Relaxed point defects in Cs3InSb2 (Ibam)

Each is one defect in a periodic cell, named by the atoms that it adds and removes. Nearby atoms may have rearranged, and its site needn't be the most stable one. Unless it was free, the lattice is the bulk crystal's, which may come from another functional.

One Sb vacancy (Cs24In8Sb15, charge +3), relaxed in r2SCAN+rVV10:
47
Lattice="8.8713 0 -7.6327 8.8713 0 7.6327 0 -16.3005 0" pbc="T T T"
Cs 8.853 -0.005 -5.717
In 8.551 -8.413 -5.447
Sb 10.492 -9.64 -3.892
Sb 6.02 -14.803 -3.832
Cs 11.331 -13.578 -3.819
Sb 7.331 -6.502 -3.83
Cs 6.418 -2.7 -3.825
Sb 11.727 -1.558 -3.827
Cs 6.9 -11.201 -3.509
Cs 10.892 -5.223 -3.521
Cs 13.293 -8.209 -1.927
In 8.921 -8.112 -1.897
Cs 4.479 -7.951 -1.871
In 4.441 -0.008 -1.921
Cs 8.873 -0.006 -1.906
In 13.303 -0.017 -1.903
Sb 2.859 -14.786 0.002
Sb 11.742 -14.745 0
Cs 6.403 -13.625 -0.001
Cs 15.293 -13.562 0.002
Cs 1.903 -11.125 -0.007
Cs 10.841 -11.027 -0.003
Sb 16.167 -9.668 -0.001
Sb 7.301 -9.612 -0.006
Sb 10.513 -6.593 -0.011
Cs 15.827 -5.284 -0.007
Cs 7.079 -5.209 -0.003
Cs 11.324 -2.69 -0.01
Cs 2.433 -2.612 -0.007
Sb 5.985 -1.582 -0.006
Sb 14.884 -1.585 -0.006
Cs 13.29 -8.177 1.917
In 8.922 -8.111 1.882
Cs 4.485 -7.939 1.867
In 4.443 -0.013 1.916
Cs 8.872 -0.028 1.9
In 13.3 -0.025 1.897
Cs 6.894 -11.201 3.498
Cs 10.885 -5.214 3.505
Sb 6.027 -14.806 3.819
Cs 11.331 -13.58 3.804
Sb 7.329 -6.505 3.826
Cs 6.42 -2.697 3.827
Sb 11.723 -1.558 3.829
Sb 10.492 -9.639 3.872
In 8.557 -8.414 5.441
Cs 8.852 -16.278 5.714

One Sb vacancy (Cs24In8Sb15, charge +1), relaxed in r2SCAN+rVV10:
47
Lattice="8.8713 0 -7.6327 8.8713 0 7.6327 0 -16.3005 0" pbc="T T T"
In 8.878 -8.146 -6.011
Cs 8.855 -0.007 -5.71
Sb 10.477 -9.592 -3.992
Sb 7.363 -6.587 -3.976
Cs 6.936 -10.978 -3.875
Sb 6.004 -14.753 -3.816
Cs 11.347 -13.499 -3.822
Cs 6.421 -2.778 -3.83
Sb 11.717 -1.591 -3.827
Cs 10.871 -5.347 -3.597
In 8.876 -8.156 -2.001
Cs 13.304 -8.255 -1.918
Cs 4.447 -7.891 -1.876
In 4.452 -0.022 -1.923
Cs 8.852 -0.017 -1.912
In 13.288 -0.014 -1.921
Sb 2.862 -14.812 0.001
Sb 11.708 -14.764 0.001
Cs 15.248 -13.638 0.002
Cs 6.377 -13.473 -0.004
Cs 1.888 -11.115 -0.008
Cs 10.814 -10.936 -0.007
Sb 16.026 -9.919 0.002
Sb 7.283 -9.599 -0.002
Sb 10.475 -6.677 -0.009
Cs 7.056 -5.329 -0.004
Cs 15.681 -5.324 -0.004
Cs 11.328 -2.762 -0.01
Cs 2.424 -2.696 -0.005
Sb 5.998 -1.625 -0.007
Sb 14.885 -1.565 -0.006
Cs 13.304 -8.233 1.914
Cs 4.451 -7.905 1.878
In 4.452 -0.027 1.917
Cs 8.854 -0.046 1.908
In 13.29 -0.018 1.917
In 8.873 -8.151 1.988
Cs 10.865 -5.343 3.582
Sb 6.006 -14.76 3.806
Cs 11.347 -13.497 3.807
Cs 6.419 -2.773 3.833
Sb 11.72 -1.594 3.828
Cs 6.937 -10.994 3.856
Sb 10.474 -9.585 3.978
Sb 7.364 -6.574 3.97
Cs 8.857 -16.281 5.707
In 8.846 -8.17 5.985

One Sb vacancy (Cs24In8Sb15, charge -1), relaxed in r2SCAN+rVV10:
47
Lattice="8.8713 0 -7.6327 8.8713 0 7.6327 0 -16.3005 0" pbc="T T T"
In 9.132 -7.916 -5.786
Cs 8.854 -0.016 -5.717
Cs 6.864 -10.825 -3.891
Sb 6.02 -14.754 -3.836
Cs 11.34 -13.486 -3.801
Cs 6.396 -2.857 -3.812
Sb 11.717 -1.592 -3.829
Sb 10.443 -9.777 -3.727
Sb 7.203 -6.585 -3.715
Cs 10.799 -5.413 -3.547
In 4.435 -16.293 -1.929
In 8.799 -8.203 -1.903
Cs 13.335 -8.175 -1.877
Cs 4.253 -8.036 -1.85
Cs 8.86 -0.012 -1.921
In 13.33 -0.043 -1.914
Cs 16.047 -5.527 -0.056
Sb 2.835 -14.773 0.001
Sb 11.735 -14.825 0.001
Cs 6.371 -13.478 -0.001
Cs 15.226 -13.396 0.012
Cs 10.754 -10.993 -0.025
Cs 1.896 -10.934 -0.01
Sb 7.157 -9.717 0.017
Sb 16.253 -9.627 0.003
Sb 10.433 -6.652 0.001
Cs 6.989 -5.325 -0.006
Cs 2.489 -2.797 0.004
Cs 11.368 -2.835 -0.006
Sb 14.908 -1.646 -0.009
Sb 6.004 -1.548 -0.007
In 4.433 -16.294 1.924
In 8.813 -8.203 1.93
Cs 4.281 -8.094 1.88
Cs 13.351 -8.117 1.855
In 13.334 -0.054 1.908
Cs 8.863 -0.039 1.918
Cs 10.785 -5.392 3.558
Sb 10.508 -9.832 3.674
Sb 7.178 -6.556 3.7
Sb 6.014 -14.747 3.822
Cs 11.345 -13.516 3.775
Cs 6.388 -2.832 3.801
Sb 11.718 -1.594 3.834
Cs 6.933 -10.861 3.899
Cs 8.855 -16.283 5.712
In 9.156 -7.947 5.752

One Sb vacancy (Cs24In8Sb15, charge +2, atomic moments summing to 0.3 μB), loosely relaxed in r2SCAN+rVV10:
47
Lattice="8.8713 0 -7.6327 8.8713 0 7.6327 0 -16.3005 0" pbc="T T T"
In 8.712 -8.294 -5.687
Cs 8.853 -0.009 -5.713
Sb 10.484 -9.639 -3.92
Sb 7.339 -6.546 -3.891
Sb 6.008 -14.772 -3.822
Cs 11.328 -13.555 -3.832
Cs 6.413 -2.726 -3.833
Sb 11.708 -1.572 -3.825
Cs 6.916 -11.083 -3.688
Cs 10.89 -5.289 -3.559
Cs 13.323 -8.268 -1.922
In 8.902 -8.134 -1.942
Cs 4.432 -7.878 -1.881
In 4.433 -0.011 -1.927
Cs 8.864 -0.006 -1.911
In 13.288 -0.01 -1.919
Sb 2.843 -14.8 0
Sb 11.714 -14.76 -0.002
Cs 6.378 -13.551 0
Cs 15.281 -13.608 0.001
Cs 1.952 -11.093 -0.007
Cs 10.802 -10.982 0.001
Sb 16.136 -9.821 -0.002
Sb 7.289 -9.606 -0.005
Sb 10.509 -6.644 -0.01
Cs 7.099 -5.263 0
Cs 15.754 -5.321 -0.008
Cs 11.328 -2.724 -0.011
Cs 2.424 -2.647 -0.011
Sb 5.983 -1.594 -0.009
Sb 14.88 -1.565 -0.009
Cs 13.325 -8.232 1.918
In 8.902 -8.131 1.932
Cs 4.443 -7.89 1.879
In 4.435 -0.017 1.918
Cs 8.863 -0.03 1.901
In 13.288 -0.015 1.907
Cs 10.878 -5.281 3.545
Cs 6.927 -11.084 3.69
Sb 6.014 -14.775 3.807
Cs 11.333 -13.557 3.812
Cs 6.415 -2.725 3.832
Sb 11.706 -1.569 3.821
Sb 10.486 -9.637 3.904
Sb 7.34 -6.547 3.889
Cs 8.849 -16.279 5.702
In 8.732 -8.28 5.694

One In vacancy (Cs24In7Sb16, charge -3), relaxed in r2SCAN+rVV10:
47
Lattice="8.8713 0 -7.6327 8.8713 0 7.6327 0 -16.3005 0" pbc="T T T"
In 8.888 -8.146 -5.723
Cs 8.862 -0.009 -5.724
Cs 11.608 -13.853 -4.132
Sb 5.954 -14.67 -3.85
Cs 6.564 -2.733 -3.898
Cs 6.892 -11.008 -3.768
Sb 10.465 -9.774 -3.849
Sb 7.274 -6.657 -3.797
Cs 10.803 -5.29 -3.75
Sb 11.467 -1.655 -3.522
In 4.443 -16.298 -1.881
In 13.306 -16.296 -1.934
Cs 8.879 -15.919 -1.911
Cs 4.437 -8.17 -1.878
In 8.873 -8.223 -1.91
Cs 13.307 -8.168 -1.947
Sb 2.609 -14.638 -0.282
Sb 6.276 -1.661 -0.292
Cs 1.928 -11.005 -0.061
Cs 6.943 -5.295 -0.067
Cs 15.764 -5.288 -0.062
Sb 11.798 -14.67 0.037
Cs 10.854 -11.01 -0.05
Sb 7.284 -9.774 0.032
Sb 16.143 -9.638 -0.007
Sb 10.47 -6.66 -0.018
Sb 1.59 -6.524 0.024
Sb 14.819 -1.629 0.024
Cs 15.429 -13.567 0.081
Cs 11.189 -2.731 0.079
Cs 6.139 -13.851 0.314
Cs 2.75 -2.441 0.31
Cs 4.437 -8.134 1.911
In 8.856 -8.146 1.909
Cs 13.308 -8.122 1.912
Cs 8.889 -0.011 1.911
In 13.311 -0.002 1.911
Cs 6.13 -2.44 3.507
Cs 11.189 -13.567 3.733
Sb 10.472 -9.642 3.825
Sb 7.28 -6.523 3.794
Sb 11.801 -1.631 3.795
Cs 6.943 -11.005 3.875
Cs 10.851 -5.289 3.876
Sb 6.276 -14.642 4.104
In 8.873 -8.082 5.724
Cs 8.873 -0.35 5.723

One In vacancy (Cs24In7Sb16, charge -2, atomic moments summing to 0.4 μB), relaxed in r2SCAN+rVV10:
47
Lattice="8.8713 0 -7.6327 8.8713 0 7.6327 0 -16.3005 0" pbc="T T T"
In 8.892 -8.145 -5.725
Cs 8.82 -0.006 -5.731
Cs 11.585 -13.804 -4.105
Cs 6.566 -2.747 -3.897
Sb 5.941 -14.663 -3.849
Cs 6.887 -10.969 -3.78
Sb 10.452 -9.781 -3.846
Sb 7.289 -6.643 -3.797
Cs 10.804 -5.323 -3.749
Sb 11.493 -1.609 -3.56
In 13.305 -16.298 -1.93
Cs 8.87 -15.871 -1.907
Cs 4.438 -8.166 -1.877
In 8.873 -8.218 -1.906
Cs 13.307 -8.167 -1.931
In 4.444 0.001 -1.888
Sb 2.629 -14.692 -0.251
Sb 6.258 -1.609 -0.26
Cs 1.933 -10.969 -0.06
Cs 6.94 -5.328 -0.065
Cs 15.758 -5.327 -0.052
Sb 11.811 -14.663 0.036
Cs 10.861 -10.971 -0.039
Sb 7.289 -9.783 0.029
Sb 16.15 -9.651 -0.007
Sb 10.467 -6.648 -0.018
Sb 1.586 -6.516 0.023
Sb 14.809 -1.635 0.024
Cs 15.429 -13.553 0.079
Cs 11.187 -2.747 0.08
Cs 6.167 -13.805 0.287
Cs 2.723 -2.487 0.281
Cs 4.437 -8.137 1.903
In 8.854 -8.147 1.905
Cs 13.307 -8.124 1.904
Cs 8.929 -0.009 1.911
In 13.311 -0.001 1.911
Cs 6.154 -2.487 3.534
Cs 11.187 -13.555 3.737
Sb 10.459 -9.654 3.825
Sb 7.293 -6.519 3.796
Sb 11.81 -1.636 3.794
Cs 6.943 -10.971 3.877
Cs 10.854 -5.328 3.867
Sb 6.248 -14.691 4.066
In 8.873 -8.087 5.728
Cs 8.88 -0.397 5.726

One interstitial Sb atom (Cs24In8Sb17, charge +1), relaxed in r2SCAN+rVV10:
49
Lattice="8.8713 0 -7.6327 8.8713 0 7.6327 0 -16.3005 0" pbc="T T T"
Cs 8.877 -15.795 -5.718
In 8.869 -8.15 -5.736
Cs 6.405 -2.872 -3.932
Sb 11.72 -1.36 -3.921
Sb 5.855 -14.718 -3.76
Cs 11.562 -13.359 -3.806
Cs 6.967 -10.893 -3.754
Sb 10.465 -9.68 -3.819
Sb 7.266 -6.621 -3.816
Cs 10.797 -5.329 -3.831
Cs 8.78 -0.005 -1.991
In 13.306 -16.232 -1.905
Sb 4.451 -13.035 -1.898
Cs 4.437 -8.374 -1.912
In 8.89 -8.115 -1.899
Cs 13.303 -8.029 -1.911
In 4.44 -0.256 -1.907
Sb 11.553 -14.742 -0.076
Cs 1.9 -10.893 -0.075
Cs 11.394 -2.816 -0.089
Sb 3.025 -14.72 -0.05
Cs 15.047 -13.356 0.002
Cs 10.92 -10.775 -0.038
Sb 7.344 -9.669 0.037
Sb 16.139 -9.681 -0.012
Sb 1.604 -6.616 -0.014
Sb 10.448 -6.503 -0.02
Cs 6.837 -5.438 -0.048
Cs 15.814 -5.331 0.004
Sb 6.049 -1.633 -0.004
Cs 2.474 -2.875 0.122
Sb 14.883 -1.362 0.116
Cs 7.097 -13.436 0.454
In 4.656 -16.222 1.929
In 13.085 -16.228 1.909
Cs 4.447 -8.122 1.891
In 8.87 -8.063 1.899
Cs 13.295 -8.118 1.913
Cs 8.878 -0.382 1.924
Cs 10.665 -13.441 3.384
Cs 6.819 -10.776 3.845
Sb 10.385 -9.67 3.767
Sb 7.292 -6.51 3.822
Sb 11.683 -1.635 3.84
Sb 6.197 -14.741 3.911
Cs 10.9 -5.434 3.854
Cs 6.345 -2.815 3.915
In 8.849 -8.115 5.708
Cs 8.966 -0.004 5.812

One interstitial Sb atom (Cs24In8Sb17, charge +3), loosely relaxed in r2SCAN+rVV10:
49
Lattice="8.8713 0 -7.6327 8.8713 0 7.6327 0 -16.3005 0" pbc="T T T"
Cs 8.836 -0.001 -5.766
In 8.608 -8.118 -5.729
Sb 10.474 -9.449 -3.959
Sb 6.008 -14.674 -3.809
Cs 11.44 -13.487 -3.835
Sb 7.108 -6.639 -3.754
Cs 10.594 -5.226 -3.794
Cs 6.593 -2.7 -3.765
Sb 11.66 -1.557 -3.832
Cs 7.025 -11.017 -3.747
Cs 13.403 -8.233 -1.998
Cs 8.876 -16.134 -1.92
In 8.876 -8.092 -1.9
In 4.518 -0.059 -1.936
In 13.241 -0.061 -1.899
Cs 4.339 -8.228 -1.817
Sb 2.83 -14.902 -0.059
Cs 15.386 -13.618 -0.115
Cs 10.721 -11.016 -0.065
Sb 10.656 -6.643 -0.055
Sb 1.355 -6.51 -0.143
Cs 11.156 -2.698 -0.067
Sb 11.75 -14.678 -0.026
Cs 6.314 -13.481 0.006
Sb 16.154 -9.85 -0.009
Cs 7.153 -5.228 -0.017
Sb 6.092 -1.558 -0.004
Cs 1.995 -11.106 0.129
Cs 2.634 -2.791 0.053
Sb 14.725 -1.61 0.094
Sb 7.269 -9.455 0.155
Cs 15 -5.371 0.398
In 13.31 -16.128 1.903
Cs 13.301 -8.614 1.919
In 9.141 -8.12 1.914
Cs 4.434 -7.483 1.916
In 4.445 -0.061 1.903
Cs 8.915 0 1.936
Cs 11.602 -5.372 3.427
Cs 6.881 -11.114 3.684
Sb 11.895 -1.61 3.711
Sb 10.469 -9.839 3.833
Cs 6.254 -2.787 3.755
Sb 6.06 -14.899 3.862
Cs 11.237 -13.622 3.92
Sb 7.517 -6.508 3.966
In 8.869 -8.454 5.727
Sb 8.861 -4.737 5.739
Cs 8.876 -0.543 5.718

One interstitial Sb atom (Cs24In8Sb17, charge -1), loosely relaxed in r2SCAN+rVV10:
49
Lattice="8.8713 0 -7.6327 8.8713 0 7.6327 0 -16.3005 0" pbc="T T T"
Cs 8.752 -0.073 -5.696
In 9.048 -8.119 -5.645
Sb 5.917 -14.92 -3.835
Cs 11.292 -13.52 -3.793
Cs 7.406 -11.161 -3.84
Sb 10.724 -9.625 -3.768
Cs 6.316 -2.811 -3.8
Sb 11.664 -1.559 -3.807
Sb 7.506 -6.497 -3.748
Cs 11.038 -5.354 -3.749
In 9.058 -8.139 -1.868
Cs 4.606 -8.022 -1.851
In 4.318 -0.085 -1.904
Cs 8.748 -0.018 -1.916
In 13.252 -0.011 -1.909
Cs 13.454 -8.094 -1.776
Cs 5.956 -13.155 -0.451
Cs 2.109 -10.977 -0.111
Sb 2.718 -14.86 0.028
Sb 11.612 -14.844 -0.012
Sb 7.455 -9.65 0.037
Sb 10.594 -6.519 0.034
Cs 7.023 -5.342 -0.041
Cs 11.223 -2.757 -0.021
Sb 5.897 -1.643 0
Sb 14.777 -1.639 -0.004
Sb 16.302 -9.665 0.103
Sb 1.687 -6.493 0.083
Cs 2.354 -2.753 0.055
Cs 15.848 -5.352 0.15
Cs 14.998 -13.342 0.25
Cs 11.023 -10.968 0.264
In 4.39 -16.298 1.914
Cs 4.573 -8.021 1.904
In 8.974 -8.049 1.893
Cs 8.7 -0.076 1.86
In 13.191 -0.095 1.901
Cs 13.461 -8.021 2.006
Sb 5.976 -14.74 3.825
Cs 10.932 -13.892 3.81
Cs 6.767 -10.919 3.786
Cs 6.328 -2.828 3.825
Sb 11.589 -1.646 3.819
Sb 12.78 -10.991 3.915
Sb 10.234 -9.793 3.893
Sb 7.41 -6.564 3.885
Cs 10.953 -5.417 3.888
Cs 8.722 -0.093 5.76
In 8.955 -8.064 5.877

One interstitial Sb atom (Cs24In8Sb17, charge -3), loosely relaxed in r2SCAN+rVV10:
49
Lattice="8.8713 0 -7.6327 8.8713 0 7.6327 0 -16.3005 0" pbc="T T T"
Cs 9.026 -0.363 -5.88
In 8.856 -8.197 -5.683
Sb 6.182 -15.101 -4.124
Sb 11.894 -1.763 -3.921
Sb 10.439 -9.787 -3.84
Sb 7.302 -6.571 -3.803
Cs 10.842 -5.377 -3.845
Cs 6.081 -2.696 -3.677
Cs 10.913 -13.74 -3.57
Cs 6.854 -11.233 -3.63
Cs 13.27 -8.38 -1.875
In 8.89 -8.165 -1.908
Cs 4.408 -8.065 -1.915
Cs 9.003 -0.41 -1.901
In 13.357 -0.164 -1.931
In 5.608 -15.303 -1.314
Sb 7.735 -13.476 -0.836
Cs 2.596 -2.628 -0.411
Cs 11.376 -2.956 -0.206
Sb 2.889 -14.895 -0.095
Sb 11.842 -14.91 -0.055
Cs 1.836 -11.035 -0.054
Sb 14.992 -1.781 -0.145
Cs 15.349 -13.759 0.004
Cs 10.403 -11.297 0.046
Sb 16.175 -9.78 0.05
Sb 10.566 -6.698 0.013
Sb 1.559 -6.57 0.039
Cs 7.063 -5.287 0.048
Sb 6.116 -1.629 0.039
Sb 7.168 -9.368 0.058
Cs 15.682 -5.449 0.055
Cs 5.13 -12.317 1.219
Cs 8.693 -15.887 1.713
In 13.241 -0.31 1.816
In 4.491 -0.051 1.893
Cs 13.334 -8.335 1.953
In 8.889 -8.137 1.962
Cs 4.387 -7.998 1.987
Sb 11.357 -1.862 3.39
Cs 6.68 -2.781 3.704
Cs 11.6 -13.902 3.79
Cs 10.86 -5.45 3.796
Sb 5.875 -14.717 3.893
Sb 10.49 -9.768 3.871
Sb 7.286 -6.66 3.917
Cs 7.041 -11.006 4.036
Cs 8.881 -0.037 5.543
In 8.901 -8.179 5.793

One interstitial Sb atom (Cs24In8Sb17, charge +2, atomic moments summing to 0.4 μB), relaxed in r2SCAN+rVV10:
49
Lattice="8.8713 0 -7.6327 8.8713 0 7.6327 0 -16.3005 0" pbc="T T T"
Cs 8.838 -0.012 -5.754
In 8.628 -8.1 -5.734
Sb 10.467 -9.479 -3.96
Sb 6.015 -14.671 -3.82
Cs 11.42 -13.503 -3.829
Cs 7.01 -11.002 -3.751
Cs 10.583 -5.239 -3.793
Cs 6.572 -2.68 -3.774
Sb 11.673 -1.556 -3.822
Sb 7.118 -6.629 -3.74
Cs 13.407 -8.234 -1.981
Cs 8.874 -16.151 -1.921
In 8.875 -8.107 -1.899
In 4.502 -0.028 -1.943
In 13.252 -0.03 -1.895
Cs 4.343 -8.226 -1.805
Cs 15.362 -13.629 -0.093
Cs 10.739 -11.003 -0.063
Sb 10.647 -6.63 -0.071
Sb 1.383 -6.541 -0.112
Cs 11.182 -2.682 -0.056
Sb 2.828 -14.874 -0.044
Sb 11.74 -14.676 -0.014
Cs 6.333 -13.5 -0.001
Sb 16.133 -9.836 -0.003
Cs 7.163 -5.24 -0.017
Cs 2.616 -2.797 0.002
Sb 6.077 -1.551 -0.01
Cs 1.982 -11.088 0.128
Sb 14.753 -1.601 0.067
Sb 7.273 -9.484 0.15
Cs 15.053 -5.377 0.393
In 13.31 -16.179 1.903
Cs 13.319 -8.594 1.902
In 9.12 -8.102 1.914
Cs 4.435 -7.521 1.906
In 4.442 -0.049 1.905
Cs 8.913 -0.015 1.928
Cs 11.555 -5.369 3.433
Cs 6.899 -11.09 3.689
Sb 11.866 -1.604 3.737
Sb 6.065 -14.874 3.847
Sb 10.457 -9.841 3.831
Cs 6.268 -2.794 3.8
Cs 11.257 -13.632 3.896
Sb 7.498 -6.544 3.933
In 8.867 -8.449 5.735
Sb 8.868 -4.791 5.732
Cs 8.878 -0.478 5.716

One interstitial Sb atom (Cs24In8Sb17, charge -2, atomic moments summing to 0.4 μB), loosely relaxed in r2SCAN+rVV10:
49
Lattice="8.8713 0 -7.6327 8.8713 0 7.6327 0 -16.3005 0" pbc="T T T"
Cs 9.061 -0.469 -5.795
In 8.879 -8.161 -5.724
Sb 6.299 -15.099 -3.988
Sb 10.441 -9.782 -3.874
Cs 6.823 -11.041 -3.843
Sb 7.298 -6.578 -3.829
Cs 10.853 -5.394 -3.844
Sb 11.945 -1.782 -3.812
Cs 6.007 -2.733 -3.659
Cs 10.918 -13.767 -3.598
Cs 13.276 -8.361 -1.902
In 8.874 -8.182 -1.936
Cs 4.411 -8.107 -1.942
In 13.37 -0.133 -1.859
Cs 9.043 -0.485 -1.804
In 5.46 -15.537 -1.264
Sb 7.499 -13.531 -1.319
Cs 2.609 -2.649 -0.397
Cs 11.428 -3.024 -0.169
Cs 10.383 -11.306 -0.065
Sb 14.989 -1.716 -0.052
Sb 2.873 -14.952 -0.02
Sb 11.879 -14.816 -0.008
Cs 1.865 -11.017 -0.047
Sb 16.189 -9.751 0.027
Sb 7.173 -9.44 0.037
Sb 10.542 -6.726 -0.012
Sb 1.582 -6.559 -0.002
Cs 7.039 -5.351 0.05
Cs 15.707 -5.432 0.014
Cs 15.402 -13.741 0.087
Sb 6.132 -1.678 0.139
Cs 5.199 -12.394 1.175
Cs 8.674 -15.666 1.671
Cs 13.311 -8.309 1.918
In 8.893 -8.179 1.942
In 13.175 -0.281 1.862
Cs 4.402 -7.995 1.961
In 4.498 -0.08 1.989
Sb 11.264 -1.782 3.391
Sb 10.481 -9.813 3.839
Cs 10.867 -5.435 3.76
Cs 6.764 -2.772 3.779
Sb 5.861 -14.685 3.935
Cs 11.714 -13.794 3.887
Sb 7.301 -6.669 3.885
Cs 6.974 -10.941 4.072
Cs 8.861 -16.255 5.593
In 8.921 -8.176 5.759

One interstitial Cs atom (Cs25In8Sb16, charge +1), relaxed in r2SCAN+rVV10:
49
Lattice="8.8713 0 -7.6327 8.8713 0 7.6327 0 -16.3005 0" pbc="T T T"
Cs 8.872 -16.195 -5.726
In 8.867 -8.031 -5.73
Cs 7.148 -10.894 -4.112
Sb 5.935 -14.649 -3.877
Cs 11.444 -13.477 -3.789
Sb 10.513 -9.593 -3.826
Sb 7.296 -6.543 -3.8
Cs 10.85 -5.351 -3.802
Cs 6.425 -2.767 -3.812
Sb 11.714 -1.551 -3.837
Cs 8.826 -16.277 -1.983
In 4.435 -16.219 -1.909
Cs 4.436 -11.886 -1.906
In 8.841 -8.143 -1.906
Cs 13.303 -8.085 -1.915
Cs 4.433 -7.962 -1.914
In 13.309 -0.04 -1.911
Cs 10.869 -10.923 -0.063
Cs 11.386 -2.845 -0.055
Sb 5.989 -1.546 -0.053
Sb 11.648 -14.824 -0.033
Cs 15.168 -13.475 -0.031
Sb 7.254 -9.796 -0.049
Sb 16.092 -9.594 -0.002
Sb 10.425 -6.628 0.019
Sb 1.569 -6.544 -0.026
Cs 15.758 -5.35 -0.023
Cs 6.916 -5.334 0.031
Cs 2.449 -2.765 -0.006
Sb 14.904 -1.55 0.017
Sb 2.937 -14.649 0.06
Cs 6.794 -13.739 0.332
Cs 1.711 -10.9 0.286
In 8.868 -8.225 1.9
Cs 4.453 -8.119 1.883
Cs 13.284 -8.11 1.928
Cs 8.87 -0.4 1.906
In 4.462 -0.025 1.924
In 13.284 -0.028 1.891
Cs 10.95 -13.735 3.483
Sb 6.099 -14.823 3.845
Sb 7.311 -6.635 3.785
Cs 10.821 -5.33 3.777
Cs 6.873 -10.921 3.872
Sb 10.484 -9.794 3.852
Cs 6.362 -2.844 3.866
Sb 11.755 -1.55 3.866
In 8.896 -8.145 5.712
Cs 8.919 -16.276 5.799

One interstitial In atom (Cs24In9Sb16, charge +1), loosely relaxed in r2SCAN+rVV10:
49
Lattice="8.8713 0 -7.6327 8.8713 0 7.6327 0 -16.3005 0" pbc="T T T"
Cs 8.874 -15.904 -5.725
In 8.872 -8.107 -5.726
Cs 7.01 -10.82 -3.935
Sb 11.691 -1.409 -3.895
Sb 5.867 -14.567 -3.789
Cs 11.511 -13.395 -3.796
Sb 10.477 -9.656 -3.813
Sb 7.263 -6.608 -3.793
Cs 10.788 -5.342 -3.817
Cs 6.412 -2.836 -3.845
Cs 8.798 -16.228 -1.996
In 13.31 -16.288 -1.91
In 4.438 -12.667 -1.905
Cs 4.434 -8.427 -1.908
In 8.867 -8.149 -1.89
Cs 13.3 -8.028 -1.906
In 4.439 -0.01 -1.907
Sb 6.019 -1.567 -0.059
Sb 11.616 -14.8 -0.031
Sb 3.015 -14.566 -0.019
Cs 15.104 -13.393 -0.017
Cs 10.933 -10.835 -0.048
Sb 7.349 -9.773 0.022
Sb 16.129 -9.651 -0.001
Sb 1.611 -6.61 -0.027
Sb 10.425 -6.552 0.006
Cs 6.839 -5.421 -0.034
Cs 15.819 -5.344 -0.002
Cs 2.467 -2.839 0.031
Cs 11.413 -2.847 -0.046
Cs 1.856 -10.823 0.112
Sb 14.917 -1.411 0.084
Cs 7.003 -13.556 0.411
In 4.555 -16.281 1.895
In 13.191 -16.281 1.933
Cs 4.466 -8.131 1.881
In 8.868 -8.148 1.904
Cs 13.266 -8.125 1.929
Cs 8.871 -0.434 1.91
Cs 10.748 -13.552 3.414
Sb 10.388 -9.766 3.789
Sb 7.318 -6.552 3.807
Cs 10.89 -5.418 3.847
Sb 6.135 -14.795 3.85
Cs 6.806 -10.835 3.865
Cs 6.333 -2.846 3.862
Sb 11.733 -1.577 3.882
In 8.872 -8.149 5.707
Cs 8.946 -16.229 5.816

Sb in place of one Cs atom (Cs23In8Sb17, charge +2), relaxed in r2SCAN+rVV10:
48
Lattice="8.8713 0 -7.6327 8.8713 0 7.6327 0 -16.3005 0" pbc="T T T"
Cs 8.851 -0.023 -5.746
In 9.119 -8.141 -5.62
Cs 11.299 -13.407 -4.114
Sb 6.029 -14.73 -3.85
Sb 7.32 -6.742 -3.775
Cs 6.42 -2.811 -3.8
Sb 11.721 -1.551 -3.84
Cs 7.106 -11.016 -3.724
Cs 10.905 -5.34 -3.71
Sb 10.531 -9.691 -3.648
In 13.261 -16.26 -1.954
In 4.459 -0.016 -1.953
Cs 8.914 -16.177 -1.939
Cs 4.406 -8.324 -1.761
In 8.939 -8.17 -1.797
Cs 13.409 -8.225 -1.765
Cs 15.363 -13.526 -0.1
Sb 14.882 -1.497 -0.053
Sb 2.847 -14.833 -0.039
Sb 11.762 -14.7 -0.016
Cs 6.285 -13.486 -0.04
Cs 10.84 -11.018 -0.016
Sb 16.489 -9.748 0.002
Cs 6.894 -5.338 0.033
Cs 11.313 -2.767 -0.01
Cs 2.484 -2.723 -0.047
Sb 6.061 -1.552 -0.049
Sb 7.358 -9.766 0.069
Sb 1.633 -6.43 0.092
Sb 10.525 -6.697 0.181
Cs 15.778 -5.23 0.189
In 13.321 -16.262 1.873
Cs 8.875 -16.204 1.872
Cs 4.34 -8.404 1.884
In 4.45 -0.04 1.867
Cs 13.436 -8.478 1.977
In 8.74 -8.122 1.957
Sb 5.967 -14.735 3.758
Cs 6.851 -11.006 3.762
Cs 10.853 -5.265 3.789
Cs 6.434 -2.746 3.83
Sb 11.729 -1.518 3.767
Cs 11.388 -13.523 3.851
Sb 7.196 -6.572 3.859
Sb 10.436 -9.636 3.964
Cs 8.864 -16.222 5.658
In 8.911 -7.813 5.798
Sb 9.815 -11.089 6.361
